Relaxed structures from a DFT study of these cases:
- an O vacancy with added NH near the interface of amorphous Al2O3 on amorphous InGaZnO4
- an O vacancy near the interface of amorphous Al2O3 on amorphous InGaZnO4

They can include metastable forms and reference structures, such as a clean host or a free molecule. Learned potentials proposed many of the starting structures, and made any amorphous part.

A periodic cell (Al52Ga20HIn20NO157Zn20), relaxed in r2SCAN:
271
Lattice="11 0 0 0 11 0 0 0 25.6374" pbc="T T T"
O 7.588 9.481 0.215
O 0.308 9.926 0.246
Ga 8.313 3.75 0.275
In 2.581 3.951 0.476
Zn 6.953 0.255 0.645
Zn 3.574 0.536 0.676
O 5.715 7.195 0.656
O 8.982 5.352 0.999
In 9.432 9.094 1.034
Ga 5.695 5.303 1.053
In 3.584 7.51 1.08
O 1.401 7.72 1.143
O 5.869 3.24 1.157
In 10.968 6.145 1.162
O 3.848 5.386 1.3
O 3.143 2.219 1.631
O 9.099 2.688 1.588
Zn 0.001 2.911 1.645
O 3.338 9.803 1.573
O 0.425 0.985 1.746
Zn 1.464 9.629 1.873
O 0.958 4.49 2.175
O 5.806 0.277 2.303
O 8.818 10.602 2.437
Ga 5.79 2.104 2.53
O 9.658 7.545 2.521
O 6.395 5.585 2.843
Zn 8.428 5.838 2.822
Ga 10.388 0.297 3.085
O 4.266 7.695 3.103
Ga 2.866 2.055 3.42
Zn 8.859 2.884 3.494
O 0.408 9.729 3.536
In 4.246 9.889 3.465
O 7.182 2.027 3.765
O 1.047 6.716 3.757
O 4.635 2.699 3.891
Zn 5.018 4.704 3.99
Ga 1.325 4.868 3.99
Ga 10.716 7.985 3.996
O 2.911 0.386 4.113
O 9.409 4.611 4.092
In 7.382 10.871 4.079
O 1.627 3.006 4.322
Zn 2.854 7.141 4.312
In 6.006 7.349 4.285
O 5.986 9.406 4.44
O 10.098 1.469 4.477
O 3.231 5.199 4.593
O 7.9 6.985 4.986
O 2.922 8.897 5.119
Zn 1.623 10.332 5.106
Ga 5.853 2.398 5.402
O 6.46 4.177 5.357
O 8.741 9.995 5.428
Zn 0.236 2.82 5.692
In 8.36 5.093 5.785
O 10.553 8 5.795
O 6.611 0.835 5.919
O 0.83 4.848 5.923
O 5.039 6.981 6.157
In 9.701 0.496 6.44
In 2.818 4.144 6.465
In 8.62 8.24 6.65
O 4.402 2.599 6.667
O 0.644 10.658 6.712
Zn 0.242 6.465 6.758
O 9.768 2.579 7.036
H 6.8 4.122 6.992
In 3.761 8.42 6.951
O 1.628 2.476 7.179
O 9.264 6.132 7.371
O 4.105 10.501 7.443
Zn 3.11 1.225 7.471
O 1.69 7.653 7.579
Zn 5.507 5.994 7.723
In 6.302 10.778 7.677
O 6.974 8.757 7.854
Ga 0.723 9.25 7.891
N 6.903 4.262 8.008
O 3.951 4.844 8.011
O 8.422 0.317 8.122
Ga 5.135 3.344 8.346
In 8.097 2.439 8.535
O 6.077 1.705 8.631
O 10.02 8.893 8.581
In 0.237 2.944 8.776
Zn 8.317 5.392 9.008
O 4.142 8.329 9.03
O 1.83 9.653 9.38
Ga 3.81 10.187 9.399
O 3.28 1.064 9.479
O 10.887 1.042 9.572
O 9.398 3.75 9.6
O 5.824 6.187 9.629
Zn 2.216 7.56 9.562
In 6.278 8.213 9.792
O 1.753 3.753 9.899
O 5.681 10.325 9.916
In 9.298 10.827 9.978
Ga 9.969 7.761 10.115
O 4.751 3.409 10.196
O 8.291 6.971 10.218
Zn 1.512 0.344 10.267
O 0.471 6.775 10.306
Zn 6.035 1.277 10.535
O 8.039 1.424 10.603
Ga 4.595 5.205 10.703
Ga 3.052 2.694 10.828
O 3.159 6.476 10.85
O 9.76 9.271 11.26
In 1.354 5.189 11.489
O 2.114 1.376 11.746
In 9.163 2.814 11.688
O 3.387 9.415 11.824
Zn 7.472 6.231 11.97
O 5.875 8.488 12.027
O 3.185 4.142 12.109
Ga 4.2 7.532 12.062
O 10.897 3.775 12.153
O 5.207 1.243 12.251
O 5.391 5.957 12.262
O 8.053 4.472 12.373
Zn 5.041 10.343 12.399
O 10.134 1.139 12.803
Ga 0.955 1.305 13.116
Ga 9.798 8.858 13.064
O 8.288 7.701 13.199
O 0.569 8.247 13.346
Ga 2.284 9.181 13.334
Zn 4.274 4.768 13.549
O 3.196 7.426 13.561
Ga 5.948 2.006 13.713
O 0.92 5.502 13.653
O 7.804 2.185 13.828
Ga 6.704 8.425 13.797
Al 0.027 4.023 13.9
O 1.477 10.761 13.974
O 5.862 3.794 14.063
Al 7.737 4.054 14.062
O 6.29 10.197 14.079
O 1.041 2.656 14.322
O 9.492 9.888 14.537
Al 0.76 6.949 14.561
In 9.307 1.012 14.789
O 9.49 3.965 14.811
O 7.441 5.576 15.032
O 3.147 9.293 15.124
O 5.754 7.626 15.25
O 4.12 5.725 15.34
O 5.323 1.434 15.403
Al 3.645 7.555 15.362
O 10.249 7.188 15.452
Al 1.955 10.449 15.709
Al 6.203 10.924 15.69
O 3.084 3.435 15.826
O 1.977 6.819 15.796
Al 5.822 5.722 15.853
Al 8.712 6.438 15.959
Al 9.873 8.918 15.975
Al 1.394 2.557 16.096
Al 2.463 5.086 16.123
O 7.854 0.274 16.239
O 2.234 1.033 16.316
O 10.525 1.905 16.366
Al 4.605 2.772 16.418
O 0.704 4.288 16.357
O 8.255 8.18 16.35
O 0.457 9.65 16.395
Al 9.845 3.598 16.656
O 5.74 4.119 16.789
O 5.565 9.746 16.815
Al 6.574 8.22 16.949
O 8.076 2.813 17.191
O 8.929 5.158 17.183
O 3.965 7.691 17.297
O 6.622 6.403 17.398
Al 7.29 4.329 17.614
O 2.723 10.178 17.689
Al 7.921 1.165 17.77
Al 4.2 9.334 17.846
O 4.29 1.946 17.934
O 2.6 5.236 17.888
O 1.528 2.563 18.104
Al 0.967 9.584 18.119
Al 2.63 1.068 18.16
Al 2.756 6.903 18.353
O 10.281 3.497 18.514
Al 1.137 4.34 18.516
O 6.5 0.556 18.643
O 1.388 7.957 18.593
O 10.205 9.095 18.628
Al 10.898 1.815 18.739
O 6.806 8.524 18.722
O 9.341 0.83 18.763
O 0.871 0.212 18.865
O 0.104 5.762 18.853
Al 9.464 5.044 19.228
Al 7.221 6.797 19.152
O 7.482 4.729 19.329
Al 10.697 7.438 19.301
O 8.949 6.826 19.378
Al 5.123 1.52 19.47
O 4.576 9.355 19.627
Al 9.49 10.32 19.679
Al 6.403 9.985 19.79
O 3.348 0.885 19.895
O 3.482 6.774 19.963
O 1.857 4.281 20.306
O 5.996 2.807 20.449
O 5.969 6.398 20.353
O 0.446 1.917 20.505
O 8.001 10.218 20.531
Al 0.986 0.198 20.753
Al 6.167 4.628 20.771
Al 4.868 7.774 20.752
O 5.58 0.358 20.881
O 2.075 9.757 20.855
O 9.801 4.699 20.954
Al 2.957 5.48 21.03
O 0.127 7.463 21.024
Al 3.769 10.467 20.955
O 10.447 10.386 21.116
Al 1.327 3.042 21.456
O 6.225 8.786 21.464
O 4.387 4.58 21.612
Al 6.609 1.663 21.807
Al 0.092 5.773 21.829
Al 1.684 8.171 21.779
O 3.641 8.282 22.014
Al 7.61 9.625 22.145
O 8.276 2.338 22.236
O 1.868 6.291 22.164
O 7.202 4.858 22.288
Al 8.879 4.189 22.381
O 2.711 2.463 22.477
O 1.023 0.452 22.565
O 0.493 4.004 22.646
O 3.883 10.947 22.764
Al 4.157 3.382 22.897
Al 10.625 10.239 22.895
O 7.006 0.112 23.02
O 9.074 9.079 23.005
O 5.626 2.413 23.114
O 9.81 5.933 23.104
Al 2.491 0.875 23.313
O 0.783 8.852 23.284
O 5.042 6.448 23.597
Al 4.159 7.916 23.637
Al 6.594 5.765 23.691
Al 5.363 10.835 23.739
Al 9.299 7.459 23.765
Al 8.714 1.712 23.855
O 10.011 0.533 24.202
O 9.334 3.532 24.179
O 7.595 7.165 24.19
Al 0.112 3.955 24.328
O 5.373 9.132 24.255
O 4.069 3.488 24.667
O 2.845 8.047 24.772
O 2.171 0.568 24.977
Al 5.726 2.663 25
Al 1.065 8.401 25.019
O 6.698 4.606 25.071
O 5.211 0.827 25.218
O 7.516 1.962 25.166
O 1.011 5.169 25.209
O 10.287 7.676 25.23
Al 6.572 8.223 25.195
O 0.602 2.599 25.349
Al 0.464 0.761 25.51

A periodic cell (Al52Ga20HIn20NO157Zn20), relaxed in r2SCAN:
271
Lattice="11 0 0 0 11 0 0 0 25.6374" pbc="T T T"
O 7.544 9.518 0.214
O 0.263 9.93 0.232
Ga 8.284 3.749 0.315
In 2.551 3.972 0.506
O 5.662 7.218 0.641
Zn 3.529 0.594 0.688
Zn 6.995 0.311 0.785
Ga 5.688 5.317 1.033
O 8.957 5.348 1.034
In 9.383 9.12 1.029
In 3.545 7.52 1.093
O 5.873 3.254 1.195
In 10.931 6.163 1.171
O 1.372 7.745 1.15
O 3.838 5.38 1.365
O 2.995 2.226 1.64
O 9.06 2.686 1.65
O 3.302 9.896 1.649
O 0.357 0.972 1.73
Zn 10.984 2.909 1.652
Zn 1.421 9.671 1.861
O 0.886 4.516 2.192
O 5.898 0.455 2.447
O 8.702 10.668 2.409
O 9.591 7.589 2.509
Ga 5.813 2.28 2.709
O 6.37 5.603 2.799
Zn 8.403 5.858 2.867
Ga 10.279 0.334 3.058
O 4.161 7.707 3.097
Ga 2.833 2.102 3.454
O 0.307 9.756 3.505
Zn 8.904 2.947 3.55
In 4.173 9.916 3.557
Zn 4.768 4.775 3.813
O 0.926 6.726 3.773
O 4.511 2.821 3.892
O 7.13 2.397 4.023
Ga 1.163 4.877 4.041
Ga 10.629 8.012 3.997
In 7.284 10.976 4.138
O 9.393 4.686 4.184
In 5.954 7.317 4.193
O 2.885 0.465 4.27
O 1.495 3.002 4.303
Zn 2.755 7.153 4.314
O 5.977 9.382 4.353
O 10.025 1.46 4.491
O 3.035 5.221 4.606
O 7.854 6.958 4.928
Zn 1.495 10.317 5.026
O 2.801 8.917 5.097
O 5.885 4.673 5.442
O 8.704 10.024 5.385
Ga 6.071 2.704 5.74
Zn 0.24 2.806 5.751
In 8.177 5.05 5.827
O 10.524 8.06 5.816
O 6.494 0.862 5.91
O 0.793 4.844 6.028
O 4.846 7.069 5.991
In 9.72 0.444 6.45
In 2.845 4.108 6.435
In 8.538 8.223 6.53
O 4.342 2.507 6.68
O 0.706 10.684 6.741
Zn 0.141 6.474 6.758
In 3.684 8.411 6.925
Zn 2.977 0.994 7.03
N 7.371 3.536 7.069
Zn 5.385 5.668 7.14
O 9.981 2.417 7.164
O 1.699 2.476 7.189
O 4.136 10.426 7.336
O 9.163 6.232 7.394
H 6.679 4.044 7.62
O 1.657 7.654 7.615
O 6.979 8.789 7.75
In 6.346 10.818 7.663
Ga 0.757 9.277 7.925
O 8.457 0.273 8.161
O 4.013 4.64 8.153
In 8.208 2.369 8.565
Ga 4.471 2.674 8.62
O 10.111 9.014 8.731
O 6.097 1.774 8.766
In 0.303 2.985 8.796
O 6.192 5.933 8.996
O 4.231 8.258 9
Zn 8.431 5.498 9.073
O 3.379 1.127 9.166
O 1.971 9.722 9.336
Ga 3.9 10.173 9.279
O 9.369 3.841 9.603
Zn 2.22 7.557 9.563
In 6.345 8.086 9.61
O 10.962 1.131 9.7
O 5.73 10.286 9.825
O 1.697 3.882 10.001
In 9.421 10.837 10.026
Zn 1.698 0.497 10.115
Ga 4.706 5.272 10.068
Ga 9.989 7.865 10.229
O 8.293 7.086 10.271
O 4.555 3.417 10.38
O 0.481 6.864 10.396
Zn 6.169 1.147 10.607
O 8.13 1.42 10.611
O 3.253 6.379 10.663
Ga 2.905 3.004 11.193
O 9.793 9.325 11.39
In 1.195 5.285 11.614
O 2.218 1.397 11.708
In 9.215 2.798 11.742
O 5.499 5.897 11.783
O 3.419 9.332 11.76
Ga 4.27 7.464 11.888
Zn 7.546 6.255 11.996
O 5.932 8.445 11.978
O 5.235 1.173 12.248
O 10.986 3.622 12.267
O 8.18 4.518 12.396
Zn 5.03 10.274 12.411
O 2.846 4.244 12.529
O 10.133 1.026 12.795
Ga 0.959 1.249 13.027
Ga 9.832 8.921 13.192
Zn 4.418 4.914 13.315
O 8.342 7.713 13.264
Ga 2.332 9.079 13.277
O 3.338 7.318 13.445
O 0.591 8.25 13.429
O 0.557 5.597 13.641
Ga 5.944 2.027 13.675
O 7.799 2.161 13.755
Ga 6.726 8.414 13.777
O 1.584 10.723 13.861
O 5.897 3.845 13.953
Al 7.783 4.036 14.045
Al 0.085 3.964 14.07
O 6.288 10.169 14.066
O 1.014 2.481 14.344
Al 0.667 6.963 14.661
O 9.529 9.908 14.687
In 9.332 1.043 14.801
O 9.458 3.763 14.847
O 7.497 5.556 15.027
O 3.17 9.21 15.056
O 5.761 7.583 15.216
O 4.163 5.67 15.302
Al 3.698 7.484 15.284
O 5.338 1.438 15.361
Al 1.997 10.423 15.597
O 2.029 6.759 15.707
O 10.254 7.228 15.661
Al 6.207 10.916 15.664
O 3.1 3.381 15.833
Al 5.853 5.662 15.808
Al 8.677 6.477 16.034
Al 1.442 2.502 16.084
O 0.696 4.253 16.072
Al 2.497 5.035 16.065
O 7.837 0.312 16.226
Al 9.876 8.96 16.186
O 2.28 0.972 16.301
Al 4.619 2.738 16.408
O 8.204 8.213 16.368
O 0.554 9.64 16.353
O 10.563 1.856 16.493
Al 9.84 3.559 16.669
O 5.775 4.072 16.748
O 5.561 9.732 16.786
Al 6.531 8.19 16.928
O 8.947 5.132 17.188
O 8.096 2.799 17.252
O 3.988 7.651 17.287
O 6.652 6.359 17.366
Al 7.296 4.317 17.618
O 2.789 10.16 17.716
Al 7.907 1.145 17.782
O 2.546 5.206 17.842
O 4.323 1.921 17.928
Al 4.237 9.291 17.857
Al 2.667 1.04 18.142
O 1.57 2.568 18.055
Al 1.056 9.584 18.058
Al 2.76 6.869 18.33
O 10.18 9.086 18.45
O 10.344 3.506 18.496
Al 10.904 1.776 18.616
Al 1.177 4.297 18.627
O 1.393 7.944 18.557
O 6.498 0.52 18.654
O 9.338 0.797 18.749
O 6.751 8.483 18.71
O 0.889 0.192 18.817
O 0.137 5.742 18.872
Al 7.215 6.769 19.144
Al 9.476 5.04 19.203
Al 10.712 7.429 19.244
O 7.479 4.736 19.331
O 8.958 6.832 19.314
Al 5.132 1.504 19.478
O 4.573 9.336 19.645
Al 9.492 10.275 19.624
Al 6.397 9.954 19.795
O 3.354 0.888 19.895
O 3.468 6.737 19.951
O 1.884 4.243 20.34
O 5.957 6.383 20.349
O 0.459 1.911 20.433
O 5.99 2.8 20.462
O 8.014 10.153 20.505
Al 0.988 0.197 20.703
Al 6.157 4.621 20.789
Al 4.856 7.759 20.755
O 2.084 9.76 20.845
O 5.584 0.345 20.887
O 9.776 4.714 20.938
O 0.115 7.485 20.977
Al 3.775 10.471 20.959
Al 2.953 5.472 21.063
O 10.468 10.338 21.05
Al 1.295 3.001 21.473
O 6.216 8.77 21.468
O 4.381 4.571 21.647
Al 6.593 1.661 21.83
Al 0.056 5.794 21.805
Al 1.669 8.178 21.764
O 3.618 8.252 22.012
Al 7.595 9.624 22.142
O 8.259 2.347 22.246
O 1.825 6.287 22.152
O 7.191 4.864 22.298
Al 8.873 4.199 22.387
O 0.999 0.47 22.52
O 2.687 2.465 22.508
O 0.437 3.984 22.636
O 3.875 10.948 22.773
Al 4.14 3.373 22.935
Al 10.612 10.242 22.853
O 6.994 0.113 23.019
O 9.067 9.087 22.99
O 5.602 2.389 23.147
O 9.786 5.955 23.083
Al 2.464 0.858 23.305
O 0.771 8.862 23.269
O 5.021 6.453 23.598
Al 4.139 7.924 23.645
Al 6.577 5.776 23.699
Al 9.274 7.471 23.766
Al 5.355 10.858 23.775
Al 8.698 1.73 23.868
O 9.996 0.541 24.172
O 9.306 3.554 24.195
O 7.571 7.185 24.199
O 5.347 9.144 24.247
Al 0.089 3.957 24.332
O 4.056 3.491 24.705
O 2.821 8.06 24.782
O 2.132 0.552 24.965
Al 1.034 8.413 25.015
Al 5.708 2.649 25.052
O 6.678 4.62 25.079
O 7.511 1.974 25.192
O 0.992 5.172 25.214
O 10.263 7.68 25.227
Al 6.542 8.25 25.201
O 5.201 0.825 25.274
O 0.557 2.597 25.351
Al 0.425 0.764 25.497

A periodic cell (Al52Ga20HIn20NO157Zn20, charge +1, net moment 1 μB), relaxed in r2SCAN:
271
Lattice="11 0 0 0 11 0 0 0 25.6374" pbc="T T T"
O 7.601 9.456 0.231
O 0.302 9.895 0.235
Ga 8.28 3.653 0.338
In 2.573 3.916 0.514
Zn 6.923 0.223 0.594
Zn 3.552 0.518 0.664
O 5.728 7.176 0.658
O 9.018 5.226 1.043
In 9.449 9.036 1.015
Ga 5.719 5.289 1.066
In 10.98 6.1 1.12
In 3.614 7.49 1.075
O 1.422 7.687 1.113
O 5.932 3.154 1.215
O 3.868 5.353 1.334
O 3.384 9.802 1.617
O 0.418 0.954 1.745
O 3.122 2.166 1.652
O 9.008 2.571 1.703
Zn 10.913 2.869 1.651
Zn 1.505 9.6 1.811
O 0.933 4.421 2.144
O 5.932 0.21 2.344
O 9.681 7.464 2.475
O 8.912 10.445 2.546
Ga 5.854 2.035 2.613
O 6.433 5.535 2.842
Zn 8.467 5.728 2.874
Ga 10.462 0.255 3.117
O 4.383 7.687 3.097
Ga 2.875 1.991 3.446
O 0.469 9.665 3.478
In 4.28 9.846 3.526
Zn 8.847 2.731 3.629
O 1.106 6.662 3.662
O 4.638 2.641 3.892
Zn 4.994 4.672 3.9
Ga 1.327 4.813 3.942
Ga 10.783 7.904 3.9
O 7.126 1.901 4.022
In 7.475 10.771 4.036
O 2.951 0.351 4.236
O 9.36 4.482 4.177
Zn 2.926 7.062 4.24
O 1.59 2.939 4.305
In 6.084 7.308 4.338
O 3.211 5.127 4.498
O 10.084 1.316 4.566
O 6.017 9.429 4.601
O 8 6.913 4.976
Zn 1.617 10.125 5.038
O 2.975 8.778 5.097
Ga 5.772 2.48 5.537
O 6.173 4.29 5.477
Zn 0.219 2.837 5.699
O 10.675 8.107 5.691
O 8.449 10.133 5.834
O 0.868 4.878 5.86
In 8.348 4.981 5.885
O 5.042 6.784 6.109
In 2.836 4.103 6.362
O 6.762 1.361 6.594
O 4.183 2.407 6.587
In 9.826 0.463 6.692
Zn 0.375 6.527 6.718
In 8.793 8.129 6.658
O 0.861 10.711 6.714
In 3.893 8.266 6.923
Zn 2.878 0.939 6.978
O 9.865 2.544 7.084
O 1.61 2.537 7.194
O 4.287 10.379 7.173
Zn 5.711 5.433 7.405
O 9.511 6.214 7.393
In 6.684 10.493 7.441
O 1.811 7.658 7.584
N 7.488 4.427 7.698
O 7.07 8.511 7.78
H 6.092 1.752 7.872
Ga 0.877 9.274 7.899
O 3.977 4.61 8.033
O 8.518 0.355 8.394
In 8.147 2.538 8.469
O 10.167 8.891 8.46
Ga 4.225 2.844 8.65
O 5.971 2.178 8.792
In 0.301 3.048 8.796
O 3.373 1.149 9.044
Zn 8.517 5.533 9.012
O 4.254 8.357 9.03
Ga 4.014 10.267 9.063
O 5.951 6.093 9.326
O 2.049 9.765 9.287
O 0.033 1.084 9.473
O 9.487 3.874 9.621
Zn 2.297 7.652 9.595
O 5.849 10.418 9.607
In 6.329 8.141 9.712
O 1.675 3.954 10.038
Zn 1.745 0.513 10.07
Ga 9.997 7.939 10.071
O 8.345 7.071 10.225
In 9.437 0.196 10.404
Ga 4.687 5.325 10.39
O 0.514 6.992 10.384
Zn 6.124 1.175 10.536
O 4.415 3.487 10.461
O 7.993 1.718 10.594
O 3.207 6.449 10.783
Ga 2.787 3.088 11.303
O 9.763 9.359 11.277
In 1.153 5.403 11.626
O 2.187 1.415 11.685
In 9.171 3.037 11.68
O 3.367 9.373 11.848
O 5.891 8.531 11.945
Zn 7.522 6.351 11.984
Ga 4.22 7.546 11.992
O 5.433 5.968 12.062
O 5.224 1.204 12.21
O 10.996 3.646 12.273
O 8.127 4.634 12.439
O 10.075 1.005 12.478
Zn 4.919 10.348 12.488
O 2.743 4.303 12.65
Ga 0.874 1.234 12.946
Ga 9.792 8.945 13.087
O 8.285 7.794 13.22
Ga 2.249 9.101 13.315
Zn 4.343 4.92 13.446
O 0.519 8.272 13.424
O 3.238 7.354 13.508
O 0.426 5.645 13.624
Ga 5.939 2.031 13.655
O 7.798 2.192 13.714
Ga 6.675 8.464 13.783
O 1.48 10.746 13.859
O 5.867 3.834 13.985
Al 0.042 3.991 14.082
Al 7.729 4.084 14.066
O 6.218 10.211 14.077
O 0.803 2.385 14.337
O 9.494 9.997 14.558
Al 0.592 6.984 14.664
In 9.306 1.118 14.763
O 9.399 3.771 14.851
O 7.45 5.604 15.04
O 3.08 9.248 15.091
O 5.713 7.628 15.219
O 4.115 5.708 15.349
Al 3.617 7.521 15.321
O 5.318 1.472 15.352
O 10.173 7.277 15.643
Al 1.906 10.459 15.604
O 1.95 6.767 15.717
Al 6.171 10.954 15.683
O 3.05 3.391 15.779
Al 5.815 5.722 15.831
O 0.663 4.257 15.986
Al 9.799 9.027 16.049
Al 1.379 2.506 16.059
Al 2.442 5.044 16.057
Al 8.606 6.526 16.075
O 7.823 0.329 16.209
O 2.237 0.999 16.288
O 8.149 8.302 16.327
Al 4.582 2.775 16.388
O 0.445 9.697 16.357
O 10.505 1.872 16.506
Al 9.779 3.569 16.673
O 5.729 4.123 16.765
O 5.505 9.772 16.798
Al 6.492 8.249 16.934
O 8.052 2.816 17.244
O 8.914 5.152 17.189
O 3.939 7.673 17.282
O 6.66 6.418 17.356
Al 7.261 4.33 17.624
O 2.716 10.18 17.708
Al 7.889 1.156 17.774
O 2.498 5.207 17.83
Al 4.167 9.319 17.85
O 4.287 1.949 17.908
O 1.529 2.592 18.036
Al 2.626 1.062 18.129
Al 0.974 9.597 18.067
Al 2.715 6.872 18.323
O 10.314 3.527 18.487
O 1.363 7.958 18.544
O 10.175 9.107 18.549
O 6.471 0.541 18.639
Al 10.87 1.794 18.623
Al 1.153 4.304 18.654
O 6.732 8.513 18.713
O 0.853 0.216 18.823
O 9.304 0.824 18.765
O 0.121 5.755 18.893
Al 7.199 6.801 19.149
Al 9.453 5.059 19.203
O 7.457 4.757 19.328
O 8.939 6.846 19.316
Al 10.692 7.45 19.265
Al 5.107 1.531 19.458
O 4.542 9.353 19.633
Al 9.471 10.308 19.653
Al 6.372 9.982 19.789
O 3.33 0.91 19.877
O 3.449 6.736 19.933
O 1.885 4.238 20.346
O 0.443 1.926 20.435
O 5.981 2.814 20.448
O 5.944 6.399 20.351
O 7.984 10.176 20.508
Al 0.964 0.207 20.707
Al 4.835 7.771 20.731
Al 6.154 4.633 20.789
O 2.067 9.767 20.847
O 5.559 0.366 20.875
O 9.766 4.713 20.929
Al 3.75 10.494 20.931
O 0.105 7.483 20.997
Al 2.952 5.475 21.06
O 10.438 10.371 21.083
Al 1.3 2.991 21.476
O 6.188 8.786 21.464
O 4.38 4.582 21.652
Al 6.594 1.667 21.806
Al 0.055 5.779 21.796
Al 1.667 8.171 21.761
O 3.609 8.218 22.008
Al 7.592 9.609 22.132
O 8.268 2.331 22.228
O 1.817 6.272 22.152
O 7.195 4.846 22.303
Al 8.884 4.182 22.382
O 0.997 0.48 22.527
O 2.696 2.461 22.51
O 0.416 3.953 22.631
O 3.863 10.924 22.753
Al 4.146 3.373 22.931
Al 10.614 10.234 22.865
O 6.995 0.101 23.005
O 9.06 9.061 22.988
O 5.614 2.396 23.131
O 9.794 5.918 23.086
Al 2.469 0.853 23.301
O 0.783 8.859 23.268
O 5.044 6.429 23.636
Al 4.166 7.9 23.628
Al 6.592 5.732 23.72
Al 9.29 7.442 23.747
Al 5.352 10.82 23.718
Al 8.714 1.702 23.841
O 10.001 0.507 24.188
O 9.307 3.51 24.203
O 7.602 7.133 24.21
O 5.385 9.117 24.244
Al 0.092 3.916 24.328
O 4.067 3.455 24.709
O 2.862 8.056 24.771
O 2.148 0.539 24.966
Al 5.721 2.635 25.028
Al 1.076 8.379 24.992
O 6.675 4.564 25.107
O 5.201 0.792 25.221
O 7.518 1.921 25.165
O 1.032 5.122 25.184
O 10.3 7.636 25.204
Al 6.576 8.205 25.193
O 0.549 2.564 25.369
Al 0.442 0.733 25.503
